Relaxed point defects in PtSeO3 (C2/m)

Each is one defect in a periodic cell, named by the atoms that it adds and removes. Nearby atoms may have rearranged, and its site needn't be the most stable one. Unless it was free, the lattice is the bulk crystal's, which may come from another functional.

One Se vacancy (O48Pt16Se15, charge -2, atomic moments summing to 1.8 μB), loosely relaxed in r2SCAN+rVV10:
79
Lattice="-9.7138 0 3.9235 -1.3448 8.5459 7.3407 1.3448 8.5459 -7.3407" pbc="T T T"
O -0.46 8.547 -4.215
Pt 0.629 10.061 -3.754
Pt 0.623 7.031 -3.745
Se -4.29 8.556 -3.18
O -2.897 9.76 -3.102
O -2.91 7.332 -3.014
O -7.214 8.545 -2.99
O -1.306 5.581 -0.561
O -1.3 11.516 -0.551
O -1.268 2.987 -0.518
O -5.8 7.249 -0.482
O -1.154 8.553 -0.459
O -5.798 9.848 -0.468
O -1.272 14.105 -0.523
O -5.699 4.282 -0.353
Se -2.939 8.562 -0.437
O -5.696 12.819 -0.353
Se -7.482 4.271 -0.301
Se -7.481 12.834 -0.302
Pt -4.501 5.858 0.129
Pt -4.501 11.241 0.149
Pt -4.512 2.694 0.187
Pt -4.51 14.404 0.175
O -3.303 4.284 0.643
Se -1.523 4.286 0.567
Se -6.042 8.543 0.621
Se -1.523 12.813 0.572
O -3.19 7.267 0.689
O -7.824 8.544 0.679
O -3.191 9.834 0.72
O -3.303 12.813 0.654
O -3.208 1.302 0.788
O -7.693 2.992 0.841
O -7.78 5.575 0.768
O -7.772 11.52 0.753
O -3.207 15.792 0.785
O -7.703 14.101 0.852
O -6.324 1.277 2.955
O -6.307 15.809 2.997
O -2.092 2.923 3.099
O -6.392 4.401 3.091
O -1.942 5.545 3.115
O -1.938 11.554 3.123
O -6.381 12.701 3.111
O -2.106 14.174 3.115
O -6.524 7.275 3.246
O -1.838 8.55 3.25
O -6.532 9.828 3.241
Se -8.154 4.254 3.333
Se -3.62 8.541 3.313
Se -8.149 12.828 3.34
Pt -5.221 2.739 3.592
Pt -5.228 14.35 3.671
Pt -5.197 5.881 3.785
Pt -5.194 11.208 3.792
Pt -9.691 6.961 3.939
Pt -9.665 15.571 3.946
Pt -9.661 1.522 3.95
Pt -9.69 10.135 3.952
Se -2.254 4.232 4.207
Se -2.249 12.861 4.223
O -4.031 4.303 4.293
O -4.025 12.772 4.337
O -8.271 2.93 4.435
O -3.857 7.243 4.424
Se -6.736 8.552 4.381
O -3.865 9.835 4.425
O -8.277 14.161 4.426
O -8.395 5.53 4.483
O -8.514 8.544 4.468
O -8.39 11.562 4.503
O -2.56 8.55 6.896
O -7.163 7.261 6.968
Se -4.349 8.549 7.028
O -7.165 9.833 6.99
Pt -10.353 6.961 7.646
Pt -10.351 10.134 7.647
O -9.172 8.544 8.152
Se -7.364 8.54 8.163

One Se vacancy (O48Pt16Se15, charge -1, atomic moments summing to 2.7 μB), loosely relaxed in r2SCAN+rVV10:
79
Lattice="-9.7138 0 3.9235 -1.3448 8.5459 7.3407 1.3448 8.5459 -7.3407" pbc="T T T"
O -0.461 8.547 -4.173
Pt 0.636 7.03 -3.729
Pt 0.643 10.062 -3.74
Se -4.274 8.552 -3.183
O -2.907 9.775 -3.076
O -2.916 7.325 -3.008
O -7.228 8.545 -2.957
O -1.308 5.579 -0.558
O -1.267 2.987 -0.52
O -5.775 7.254 -0.495
O -5.776 9.845 -0.476
O -1.299 11.521 -0.545
O -1.278 14.111 -0.521
O -5.692 4.283 -0.361
Se -2.939 8.562 -0.393
O -1.158 8.554 -0.445
O -5.69 12.816 -0.362
Se -7.475 4.266 -0.308
Se -7.474 12.84 -0.311
Pt -4.493 5.856 0.134
Pt -4.511 2.693 0.175
Pt -4.496 11.243 0.156
Pt -4.509 14.403 0.16
O -3.306 4.275 0.649
Se -1.525 4.285 0.57
Se -6.028 8.542 0.615
Se -1.527 12.818 0.576
O -3.18 7.257 0.716
O -7.81 8.543 0.674
O -3.182 9.843 0.746
O -7.761 11.519 0.739
O -3.307 12.822 0.659
O -3.219 1.299 0.79
O -7.694 2.988 0.836
O -7.768 5.575 0.758
O -7.708 14.103 0.846
O -3.223 15.799 0.784
O -6.306 1.271 2.985
O -6.304 15.804 3.032
O -2.095 2.91 3.116
O -6.39 4.389 3.115
O -1.944 5.535 3.112
O -1.938 11.565 3.121
O -6.386 12.709 3.128
O -2.109 14.186 3.129
O -6.531 7.274 3.238
O -1.845 8.55 3.24
O -6.539 9.829 3.226
Se -8.16 4.254 3.325
Se -3.627 8.542 3.306
Se -8.157 12.826 3.335
Pt -5.214 2.752 3.604
Pt -5.22 14.336 3.675
Pt -5.198 5.888 3.777
Pt -5.197 11.202 3.78
Pt -9.669 1.525 3.949
Pt -9.693 6.961 3.944
Pt -9.674 15.57 3.944
Pt -9.69 10.136 3.956
Se -2.249 4.231 4.212
Se -2.245 12.863 4.226
O -4.029 4.305 4.267
O -4.029 12.773 4.305
O -8.264 2.923 4.422
O -3.859 7.244 4.419
Se -6.738 8.554 4.369
O -3.867 9.837 4.418
O -8.273 14.167 4.415
O -8.396 5.525 4.476
O -8.516 8.545 4.468
O -8.39 11.566 4.503
O -7.17 7.256 6.94
O -2.565 8.551 6.902
Se -4.354 8.551 7.023
O -7.169 9.833 6.971
Pt -10.368 6.959 7.64
Pt -10.362 10.136 7.636
O -9.184 8.543 8.131
Se -7.385 8.533 8.11

One interstitial Pt atom (O48Pt17Se16, charge +4), loosely relaxed in r2SCAN+rVV10:
81
Lattice="-9.7138 0 3.9235 -1.3448 8.5459 7.3407 1.3448 8.5459 -7.3407" pbc="T T T"
O -0.549 11.542 -4.189
Se -2.259 8.538 -4.09
O -0.474 8.564 -4.006
O -7.227 8.553 -3.087
O -2.513 7.235 -2.985
Se -5.441 8.567 -3.003
O -2.563 9.846 -3.007
O -1.27 8.548 -0.906
O -1.36 2.991 -0.68
O -1.429 5.579 -0.707
O -1.426 11.525 -0.735
Se -3.082 8.547 -0.568
O -1.371 14.111 -0.634
O -5.867 7.26 -0.423
O -5.888 9.849 -0.413
O -5.714 4.266 -0.342
Pt -0.113 6.977 -0.266
Pt -0.111 10.123 -0.296
O -5.717 12.826 -0.338
Pt -0.021 1.59 -0.179
Se -7.477 4.246 -0.212
Se -7.48 12.818 -0.204
Pt -0.025 15.51 -0.145
Pt -4.514 2.689 0.141
Pt -4.527 5.859 0.104
Pt -4.532 11.233 0.117
Pt -4.513 14.406 0.135
Pt -9.024 6.965 0.373
Pt -9.02 10.137 0.438
Se -1.562 4.275 0.453
Se -1.567 12.798 0.462
O -3.326 4.277 0.584
O -3.183 7.273 0.588
O -3.186 9.816 0.594
O -3.33 12.809 0.594
O -3.164 1.297 0.67
Se -6.054 8.548 0.705
O -3.167 15.801 0.663
O -7.684 5.567 0.871
O -7.843 8.537 0.922
O -7.675 11.537 0.936
O -7.611 2.98 0.995
O -7.619 14.126 0.951
Pt -0.338 8.574 1.835
O -1.909 14.105 3.086
O -6.525 1.322 3.233
O -1.84 5.624 3.167
Se -3.685 8.532 3.197
O -1.837 11.483 3.211
O -6.5 7.291 3.306
O -1.706 8.562 3.326
O -6.513 9.839 3.26
O -6.488 15.803 3.256
Se -8.189 4.293 3.351
O -6.415 4.312 3.404
Se -8.188 12.84 3.357
O -6.417 12.822 3.437
Pt -5.202 2.705 3.776
Pt -5.193 5.862 3.807
Pt -5.196 11.253 3.782
Pt -5.188 14.405 3.814
O -3.973 4.295 4.145
Se -2.204 4.297 4.239
O -3.973 12.805 4.19
Se -2.198 12.847 4.231
O -3.867 7.27 4.327
O -8.684 8.556 4.27
O -3.897 9.819 4.288
O -8.484 2.996 4.447
O -8.554 5.62 4.422
Se -6.701 8.582 4.394
O -8.542 11.478 4.383
O -8.495 14.104 4.491
O -2.547 8.549 6.662
Se -4.336 8.552 6.884
O -7.196 7.283 6.996
O -7.213 9.827 7
Pt -10.274 6.981 7.851
Pt -10.278 10.127 7.902
Se -7.306 8.553 8.157
O -9.118 8.543 8.497

One interstitial Pt atom (O48Pt17Se16, charge +3, atomic moments summing to 1 μB), loosely relaxed in r2SCAN+rVV10:
81
Lattice="-9.7138 0 3.9235 -1.3448 8.5459 7.3407 1.3448 8.5459 -7.3407" pbc="T T T"
Se -2.262 8.541 -4.101
O -0.475 8.568 -4.053
O -2.511 7.238 -2.995
O -7.225 8.547 -3.036
Se -5.438 8.565 -2.992
O -2.555 9.846 -3.012
O -1.27 8.542 -0.917
O -1.354 2.983 -0.664
O -1.443 5.565 -0.716
O -1.429 11.525 -0.737
Se -3.074 8.544 -0.568
O -1.366 14.111 -0.625
O -5.71 4.268 -0.352
O -5.859 7.26 -0.427
O -5.884 9.85 -0.417
Pt -0.112 6.956 -0.287
Pt -0.112 10.118 -0.302
O -5.716 12.825 -0.345
Se -7.475 4.246 -0.211
Se -7.48 12.825 -0.208
Pt -0.021 1.585 -0.131
Pt -0.025 15.51 -0.116
Pt -4.517 2.689 0.142
Pt -4.523 5.858 0.106
Pt -4.529 11.233 0.114
Pt -4.517 14.406 0.138
Pt -9.022 6.971 0.334
Pt -9.02 10.137 0.407
Se -1.564 4.277 0.454
Se -1.567 12.792 0.464
O -3.329 4.274 0.598
O -3.179 7.272 0.591
O -3.182 9.816 0.593
O -3.332 12.81 0.6
O -3.171 1.296 0.675
Se -6.056 8.549 0.698
O -3.171 15.799 0.667
O -7.689 5.574 0.86
O -7.844 8.538 0.898
O -7.679 11.538 0.923
O -7.598 2.994 1.003
O -7.617 14.126 0.952
Pt -0.338 8.575 1.833
O -1.899 3.002 3.136
O -1.917 14.108 3.066
O -6.527 1.32 3.241
O -1.84 5.627 3.174
Se -3.669 8.535 3.2
O -1.837 11.495 3.218
O -6.504 7.289 3.303
O -1.7 8.575 3.328
O -6.517 9.837 3.259
O -6.497 15.803 3.26
Se -8.19 4.277 3.357
O -6.414 4.309 3.408
Se -8.19 12.843 3.359
O -6.418 12.82 3.432
Pt -5.2 2.703 3.778
Pt -5.193 5.864 3.806
Pt -5.196 11.251 3.782
Pt -5.19 14.407 3.81
O -3.972 4.297 4.148
Se -2.202 4.293 4.235
O -3.975 12.809 4.186
Se -2.198 12.862 4.228
O -3.863 7.271 4.326
O -8.69 8.543 4.264
O -3.894 9.821 4.291
O -8.554 5.61 4.414
Se -6.719 8.58 4.39
O -8.544 11.476 4.375
O -8.475 2.995 4.474
O -8.491 14.098 4.503
O -2.545 8.549 6.69
Se -4.333 8.551 6.891
O -7.199 7.285 6.996
O -7.217 9.83 6.998
Pt -10.275 6.986 7.857
Pt -10.278 10.148 7.914
Se -7.315 8.557 8.156
O -9.119 8.549 8.505

O in place of one Se atom (O49Pt16Se15, charge -4), loosely relaxed in r2SCAN+rVV10:
80
Lattice="-9.7138 0 3.9235 -1.3448 8.5459 7.3407 1.3448 8.5459 -7.3407" pbc="T T T"
O -0.576 8.497 -4.121
Se -2.604 8.37 -3.906
Pt 0.622 10.082 -3.813
Pt 0.621 6.976 -3.62
O -4.422 8.405 -3.303
O -2.516 9.919 -3.14
Se -0.895 12.641 -3.115
O -7.275 8.49 -2.838
O -2.381 7.112 -2.701
O -1.269 5.574 -0.741
O -1.31 14.013 -0.738
O -5.862 7.275 -0.556
O -1.294 3.019 -0.457
O -5.725 4.342 -0.45
Se -2.966 8.614 -0.495
O -5.851 9.852 -0.459
O -1.33 11.458 -0.452
Se -7.518 4.506 -0.425
O -1.168 8.58 -0.427
O -5.694 12.852 -0.419
Pt -4.528 5.903 0.019
Pt -0.038 15.563 -0.02
Pt -4.54 11.25 0.138
Pt -4.483 14.443 0.094
Pt -4.551 2.769 0.157
Se -1.536 4.381 0.502
Se -1.566 12.881 0.51
O -3.321 4.368 0.562
O -3.177 7.267 0.559
Se -6.1 8.528 0.596
O -7.769 11.552 0.646
O -7.889 8.552 0.733
O -3.29 9.798 0.737
O -3.341 12.789 0.68
O -3.136 15.747 0.717
O -3.356 1.297 0.832
O -7.715 5.59 0.894
O -7.63 14.119 0.918
O -6.577 1.657 2.303
O -1.996 2.987 2.928
O -2.099 11.474 2.928
O -6.378 4.299 3.107
O -2.014 14.049 3.181
Se -8.153 4.043 3.31
O -1.97 5.531 3.3
Se -3.678 8.388 3.339
O -1.893 8.443 3.254
O -6.572 9.788 3.3
Pt -5.183 2.668 3.386
Se -8.134 12.762 3.388
O -6.346 12.754 3.381
O -6.462 7.259 3.484
Pt -0.742 10.116 3.511
O -6.291 15.742 3.457
Pt -9.688 6.945 3.834
Pt -5.196 11.147 3.834
Pt -5.205 5.772 3.914
Pt -5.114 14.297 4.022
Pt -9.7 1.508 4.076
Pt -9.698 10.117 4.062
Se -2.193 12.667 4.192
O -4.036 4.127 4.295
O -8.426 5.453 4.286
O -8.322 14.169 4.312
O -3.88 9.742 4.373
O -3.886 7.164 4.537
O -8.534 8.497 4.54
O -3.948 12.631 4.456
O -8.25 2.889 4.577
Se -6.749 8.572 4.582
O -8.431 11.575 4.643
O -6.854 7.431 6.833
Se -8.813 4.373 7.006
Se -4.441 8.568 7.02
O -2.629 8.593 6.972
O -7.257 9.945 7.094
Pt -10.351 6.944 7.756
O -9.261 11.661 7.832
O -9.235 8.617 8.091
Se -7.518 8.909 8.494

O in place of one Se atom (O49Pt16Se15, charge -6), loosely relaxed in r2SCAN+rVV10:
80
Lattice="-9.7138 0 3.9235 -1.3448 8.5459 7.3407 1.3448 8.5459 -7.3407" pbc="T T T"
O -0.689 5.504 -4.094
O -0.615 8.521 -4.078
Se -2.604 8.435 -3.865
Pt 0.601 10.094 -3.793
Pt 0.596 6.984 -3.625
O -4.442 8.459 -3.269
O -2.553 9.986 -3.121
Se -0.86 12.621 -3.132
O -2.39 7.174 -2.652
O -7.507 8.564 -2.581
O -0.793 14.03 -0.955
O -1.133 5.421 -0.741
O -5.867 7.271 -0.677
O -5.764 4.296 -0.511
Se -2.951 8.632 -0.502
O -5.918 9.847 -0.516
O -1.549 2.88 -0.433
Se -7.565 4.454 -0.449
O -1.177 8.575 -0.386
O -1.369 11.491 -0.416
O -5.724 12.827 -0.255
Pt -4.561 5.863 -0.072
Pt -4.596 2.699 0.054
Pt -0.287 1.487 0.285
Pt -4.632 11.194 0.281
Pt -4.388 14.308 0.292
O -3.392 4.316 0.449
O -3.165 7.205 0.445
Se -1.663 13.031 0.353
Se -1.55 4.298 0.515
Se -6.113 8.494 0.494
O -3.495 1.118 0.733
O -7.906 8.547 0.716
O -7.851 11.607 0.68
O -2.965 15.609 0.747
O -7.711 5.627 0.789
O -3.337 9.74 0.798
O -3.531 12.602 1.061
O -7.61 14.176 1.051
O -6.553 1.694 2.281
O -6.159 4.427 2.678
O -2.007 2.972 2.893
O -2.049 11.488 2.971
Pt -5.136 2.792 3.247
O -6.409 7.304 3.174
O -1.843 8.458 3.204
O -6.55 9.862 3.203
O -1.879 5.515 3.305
Se -3.632 8.437 3.285
Se -8.126 12.825 3.425
O -6.317 12.806 3.404
Pt -0.719 10.128 3.548
O -6.307 15.778 3.52
Pt -5.096 5.825 3.592
Se -7.899 3.899 3.82
Pt -9.612 6.862 3.846
Pt -5.168 11.196 3.818
Pt -9.668 15.571 3.924
Pt -9.699 10.142 4.026
Pt -5.098 14.34 4.057
O -3.992 4.208 4.178
Se -6.702 8.547 4.34
O -3.852 9.781 4.335
Se -2.16 12.662 4.255
O -8.214 5.542 4.42
O -8.475 8.491 4.413
O -8.241 14.192 4.434
O -3.858 7.212 4.452
O -3.933 12.66 4.473
O -8.407 11.581 4.615
O -9.203 3.132 5.034
O -2.6 8.464 6.803
O -6.437 7.424 6.87
Se -4.569 8.353 6.935
O -7.333 9.875 7.045
Se -8.834 4.449 7.07
Pt -10.332 6.961 7.807
O -9.273 11.674 7.919
O -9.241 8.626 8.178
Se -7.528 8.96 8.528

O in place of one Se atom (O49Pt16Se15, charge -3, atomic moments summing to 0.9 μB), loosely relaxed in r2SCAN+rVV10:
80
Lattice="-9.7138 0 3.9235 -1.3448 8.5459 7.3407 1.3448 8.5459 -7.3407" pbc="T T T"
O -0.567 8.495 -4.114
Se -2.566 8.368 -3.914
Pt 0.622 10.084 -3.789
Pt 0.63 6.975 -3.625
O -4.399 8.437 -3.267
O -2.492 9.933 -3.177
Se -0.886 12.659 -3.141
O -7.326 8.501 -2.966
O -2.372 7.123 -2.681
O -1.224 5.53 -0.75
O -1.3 14.02 -0.657
O -5.87 7.275 -0.554
O -5.729 4.33 -0.452
Se -2.962 8.607 -0.517
O -1.162 8.571 -0.458
O -1.338 11.451 -0.492
O -1.336 2.954 -0.418
Se -7.521 4.491 -0.408
O -5.86 9.847 -0.437
O -5.671 12.851 -0.394
Pt -0.053 15.563 -0.072
Pt -4.522 5.895 -0.015
Pt -0.021 1.494 0.096
Pt -4.422 14.429 0.12
Pt -4.563 2.751 0.16
Pt -4.538 11.229 0.156
O -3.308 4.354 0.513
Se -1.534 4.372 0.508
O -3.161 7.246 0.519
Se -1.553 12.815 0.546
Se -6.093 8.516 0.614
O -7.886 8.551 0.738
O -3.289 9.774 0.736
O -7.768 11.558 0.664
O -3.318 12.752 0.701
O -3.072 15.724 0.717
O -3.395 1.251 0.823
O -7.705 5.597 0.895
O -7.602 14.14 0.913
O -6.615 1.672 2.366
O -1.974 2.991 2.918
O -2.105 11.465 2.935
O -6.385 4.301 3.129
O -1.996 14.049 3.159
Se -8.159 4.096 3.304
O -1.953 5.54 3.262
Se -3.673 8.382 3.322
O -1.888 8.439 3.262
O -6.589 9.814 3.271
Pt -5.192 2.673 3.405
Se -8.139 12.759 3.382
O -6.361 12.782 3.416
O -6.448 7.28 3.473
Pt -0.753 10.115 3.538
O -6.325 15.769 3.569
Pt -9.68 6.943 3.83
Pt -5.213 11.162 3.827
Pt -5.199 5.783 3.899
Pt -9.71 10.112 4.039
Pt -5.128 14.325 4.059
Se -2.201 12.675 4.18
O -4.025 4.14 4.271
O -8.396 5.483 4.313
O -3.903 9.743 4.341
O -8.357 14.171 4.307
O -3.955 12.645 4.429
O -8.321 2.901 4.539
O -3.875 7.161 4.528
O -8.54 8.505 4.533
Se -6.754 8.605 4.544
O -8.453 11.575 4.63
O -6.694 7.483 6.885
O -2.64 8.581 6.886
Se -8.789 4.375 7.021
Se -4.525 8.524 6.997
O -7.296 9.95 7.145
Pt -10.343 6.944 7.755
O -9.282 11.663 7.869
O -9.251 8.619 8.146
Se -7.547 8.941 8.562

O in place of one Se atom (O49Pt16Se15, charge -7, atomic moments summing to 0.9 μB), loosely relaxed in r2SCAN+rVV10:
80
Lattice="-9.7138 0 3.9235 -1.3448 8.5459 7.3407 1.3448 8.5459 -7.3407" pbc="T T T"
O -0.685 5.515 -4.104
O -0.613 8.528 -4.088
Se -2.601 8.44 -3.873
Pt 0.597 10.099 -3.795
Pt 0.598 6.992 -3.631
O -4.444 8.468 -3.286
O -2.556 10.001 -3.151
Se -0.862 12.622 -3.137
O -2.381 7.21 -2.64
O -7.608 8.577 -2.478
O -0.382 13.926 -1.047
O -1.104 5.419 -0.73
O -5.882 7.267 -0.673
O -1.543 2.87 -0.48
O -5.776 4.297 -0.537
Se -7.579 4.481 -0.496
Se -2.949 8.651 -0.482
O -5.876 9.836 -0.532
O -1.421 11.4 -0.53
O -1.179 8.556 -0.384
O -5.718 12.827 -0.184
Pt -4.565 5.858 -0.096
Pt -4.603 2.694 0.018
Pt -0.024 10.151 0.109
Se -1.83 13.008 0.12
Pt -0.338 1.472 0.284
O -3.39 4.304 0.39
O -3.175 7.201 0.43
Pt -4.639 11.192 0.357
Pt -4.408 14.309 0.412
Se -1.541 4.279 0.504
Se -6.109 8.502 0.49
O -3.483 1.124 0.694
O -7.906 8.559 0.723
O -7.848 11.6 0.674
O -7.716 5.627 0.777
O -3.336 9.723 0.847
O -2.961 15.619 0.816
O -7.606 14.188 1.033
O -3.538 12.601 1.177
O -6.577 1.71 2.267
O -6.183 4.44 2.674
O -2.008 2.972 2.878
O -2.072 11.473 2.989
Pt -5.146 2.799 3.222
O -6.415 7.323 3.186
O -1.849 8.46 3.205
O -1.859 5.505 3.281
Se -3.638 8.432 3.307
O -6.577 9.884 3.277
Se -8.168 12.858 3.396
Pt -0.721 10.13 3.533
O -6.286 12.816 3.477
O -6.291 15.776 3.501
Pt -5.103 5.833 3.582
Se -7.892 3.91 3.834
Pt -9.607 6.867 3.882
Pt -5.167 11.206 3.87
Pt -9.574 15.563 3.889
O -3.994 4.219 4.128
Pt -5.075 14.347 4.069
Se -2.145 12.673 4.245
Se -6.714 8.543 4.38
O -3.865 9.754 4.373
O -8.156 14.229 4.433
O -8.213 5.55 4.461
O -3.84 7.183 4.456
O -8.475 8.485 4.481
O -3.913 12.672 4.496
O -8.528 11.655 4.621
O -9.266 3.133 5.023
O -2.581 8.427 6.772
O -6.443 7.421 6.938
Se -4.569 8.302 6.953
O -7.342 9.868 7.032
Se -8.824 4.447 7.076
Pt -10.328 6.965 7.782
O -9.272 11.685 7.862
O -9.237 8.626 8.167
Se -7.528 8.966 8.526

O in place of one Pt atom (O49Pt15Se16, charge -4), loosely relaxed in r2SCAN+rVV10:
80
Lattice="-9.7138 0 3.9235 -1.3448 8.5459 7.3407 1.3448 8.5459 -7.3407" pbc="T T T"
O -0.536 8.528 -4.277
Se -2.324 8.519 -4.175
Pt 0.628 6.949 -3.716
Pt 0.635 10.1 -3.74
O -7.217 8.634 -3.163
Se -5.523 8.69 -3.074
O -2.574 9.801 -3.076
Se -0.891 4.322 -2.974
O -2.48 7.23 -3.028
O -1.305 2.914 -1.339
O -5.993 7.355 -0.662
O -5.915 4.243 -0.584
O -1.209 8.425 -0.521
Se -2.986 8.52 -0.527
O -1.346 11.512 -0.53
O -1.362 14.096 -0.5
O -1.255 5.325 -0.424
Se -7.658 4.241 -0.256
O -5.818 9.883 -0.204
Se -7.306 12.88 -0.232
Pt -4.684 2.697 -0.065
Pt -4.701 5.813 -0.134
Pt -0.043 15.587 -0.062
Pt -0.044 10.05 -0.03
Se -1.506 3.668 0.189
O -3.583 4.287 0.299
O -3.302 1.341 0.532
O -3.318 7.164 0.464
Pt -4.472 11.207 0.459
Pt -4.473 14.378 0.474
O -5.709 12.798 0.575
Se -1.481 12.803 0.631
Se -6.119 8.429 0.656
O -3.12 9.746 0.685
O -7.844 11.538 0.742
O -3.154 15.84 0.735
O -7.777 5.571 0.83
O -7.908 8.538 0.782
O -7.757 2.968 0.903
O -3.243 12.784 0.898
O -7.852 14.088 0.944
O -1.893 5.526 2.936
O -2.003 2.937 3.001
O -6.252 4.312 3.024
O -1.982 14.081 3.026
O -6.612 1.412 3.089
O -6.453 7.239 3.138
O -1.841 8.55 3.089
Se -3.628 8.472 3.161
O -6.425 15.898 3.212
O -6.541 9.818 3.266
O -1.978 11.54 3.265
Se -8.205 12.803 3.376
Pt -5.14 2.72 3.54
O -6.437 12.818 3.475
Pt -5.123 5.813 3.646
Pt -0.669 6.952 3.634
Pt -0.686 10.109 3.735
Pt -5.205 11.224 3.807
Pt -5.207 14.429 3.826
Pt -9.695 6.786 3.932
Se -8.024 3.935 3.954
O -3.929 4.253 4.122
Se -2.156 4.261 4.076
O -3.907 9.775 4.247
O -4.029 12.843 4.242
O -3.802 7.219 4.311
O -8.54 8.456 4.307
Se -6.759 8.451 4.312
O -8.454 14.14 4.427
O -8.232 5.599 4.494
O -8.499 11.501 4.493
O -9.648 3.375 4.861
O -7.213 3.394 5.32
Se -4.286 8.518 6.849
O -7.309 9.71 6.751
O -2.588 8.594 6.854
O -7.168 7.149 7.128
Se -7.433 8.593 8.039
O -9.226 8.512 8.156

O in place of one Pt atom (O49Pt15Se16, charge -3, atomic moments summing to 0.9 μB), loosely relaxed in r2SCAN+rVV10:
80
Lattice="-9.7138 0 3.9235 -1.3448 8.5459 7.3407 1.3448 8.5459 -7.3407" pbc="T T T"
O -0.55 8.554 -4.318
Se -2.336 8.556 -4.176
Pt 0.616 6.964 -3.803
Pt 0.622 10.116 -3.773
O -2.47 7.209 -3.103
O -7.187 8.575 -3.027
Se -5.492 8.608 -3.048
O -2.587 9.776 -2.994
O -1.036 2.886 -1.475
O -1.204 5.426 -0.732
O -5.82 7.278 -0.502
Se -2.969 8.397 -0.478
O -1.192 8.426 -0.535
O -1.312 11.51 -0.55
O -1.365 14.114 -0.517
O -5.858 4.251 -0.352
Se -7.622 4.249 -0.268
O -5.827 9.865 -0.308
Se -7.355 12.9 -0.24
Se -1.512 3.783 -0.109
Pt -0.031 10.052 0.001
Pt -0.029 15.567 -0.019
Pt -4.652 2.699 0.207
Pt -4.638 5.779 0.207
Pt -4.481 11.206 0.338
Pt -4.481 14.387 0.392
O -5.713 12.804 0.47
O -3.156 1.414 0.625
O -3.132 9.738 0.585
Se -1.486 12.808 0.598
O -3.211 7.132 0.686
O -7.892 8.532 0.681
Se -6.109 8.5 0.683
O -7.849 11.544 0.728
O -3.209 15.885 0.729
O -7.825 5.578 0.802
O -3.258 12.78 0.803
O -7.806 2.96 0.857
O -3.734 4.248 0.941
O -0.256 3.513 0.952
O -7.856 14.095 0.958
O -2.01 14.116 2.886
O -2.066 2.928 3.03
O -1.938 5.53 2.993
O -1.864 8.527 3.049
O -6.601 1.367 3.15
O -6.305 4.262 3.089
O -6.468 7.246 3.135
Se -3.651 8.501 3.149
O -1.988 11.533 3.086
O -6.453 15.85 3.176
O -6.543 9.821 3.282
Se -8.204 12.788 3.391
O -6.429 12.802 3.428
Pt -5.159 2.687 3.638
Pt -0.688 6.948 3.637
Pt -0.707 10.106 3.636
Pt -5.16 5.808 3.664
Pt -9.658 6.827 3.825
Pt -5.195 11.223 3.795
Pt -5.198 14.406 3.762
Se -8.025 3.953 3.892
Se -2.193 4.249 4.112
O -3.976 4.252 4.196
O -4.01 12.832 4.238
Se -2.193 12.876 4.178
O -3.858 7.231 4.285
Se -6.745 8.455 4.327
O -3.879 9.795 4.255
O -8.233 5.598 4.426
O -8.532 8.459 4.389
O -8.465 11.488 4.519
O -8.433 14.116 4.459
O -7.401 3.32 5.296
O -7.181 9.747 6.81
Se -4.249 8.586 6.889
O -2.556 8.58 6.867
O -7.193 7.154 7.073
Se -7.436 8.56 8.037
O -9.225 8.535 8.081

Se in place of one O atom (O47Pt16Se17, charge -4), loosely relaxed in r2SCAN+rVV10:
80
Lattice="-9.7138 0 3.9235 -1.3448 8.5459 7.3407 1.3448 8.5459 -7.3407" pbc="T T T"
O -0.562 5.563 -4.171
Se -2.314 8.448 -4.198
O -0.508 8.503 -4.05
Pt 0.573 10.144 -3.496
Se -5.534 8.806 -3.408
O -2.342 9.925 -3.306
O -2.659 7.339 -2.909
Se -7.4 8.357 -1.879
O -1.448 14.061 -0.86
O -1.294 5.53 -0.827
O -1.281 2.991 -0.624
O -1.16 8.584 -0.646
O -1.367 11.473 -0.643
Se -2.998 8.609 -0.482
O -5.166 7.563 -0.379
O -5.629 4.396 -0.254
Se -7.411 4.47 -0.168
Pt -0.014 6.951 -0.167
Se -7.584 12.834 -0.156
O -5.802 12.761 -0.19
Pt -4.592 14.381 -0.079
Pt -0.03 10.109 0.003
Pt -4.494 2.727 0.2
Pt -4.288 5.915 0.165
O -5.993 9.836 0.213
Pt -0.177 15.439 0.155
Pt -4.573 11.191 0.347
O -3.284 15.825 0.339
Pt -0.074 1.586 0.384
Se -1.479 4.327 0.411
Se -1.599 12.868 0.352
Pt -9.062 7.015 0.546
O -3.368 12.845 0.518
O -2.862 7.214 0.554
O -3.251 4.247 0.689
O -3.226 1.301 0.774
O -7.647 3.06 0.76
O -3.247 9.756 0.805
O -7.837 14.134 0.947
O -7.839 11.58 0.981
O -7.646 5.636 1.09
Se -5.994 8.328 1.057
O -8.146 8.643 1.256
O -5.676 1.116 2.466
O -1.561 8.635 2.763
O -1.83 11.554 2.813
O -1.894 3.155 3.019
O -2.121 5.752 3.086
Se -3.671 8.281 3.089
O -6.399 4.21 3.189
O -6.542 9.755 3.186
O -6.604 15.717 3.268
Pt -4.999 2.695 3.403
Se -8.154 4.025 3.402
O -6.429 12.788 3.419
O -6.782 7.162 3.453
Se -8.198 12.755 3.462
Pt -5.186 11.154 3.667
Pt -5.229 14.414 3.832
Pt -5.38 5.839 3.894
O -3.743 9.804 3.931
O -3.95 12.722 4.076
Se -2.181 12.684 4.08
Se -2.263 4.392 4.156
O -4.053 4.317 4.285
O -8.533 5.411 4.351
Se -6.803 8.572 4.44
O -4.44 7.438 4.528
O -8.611 8.53 4.475
O -8.502 14.048 4.548
O -8.412 11.479 4.607
O -8.264 2.907 4.725
O -7.257 7.214 6.651
Se -4.331 8.729 6.808
O -2.578 8.594 7.015
O -7.088 9.805 6.974
Pt -10.228 10.152 7.357
Pt -10.357 7.067 7.491
Se -7.341 8.412 7.984
O -9.114 8.574 8.021
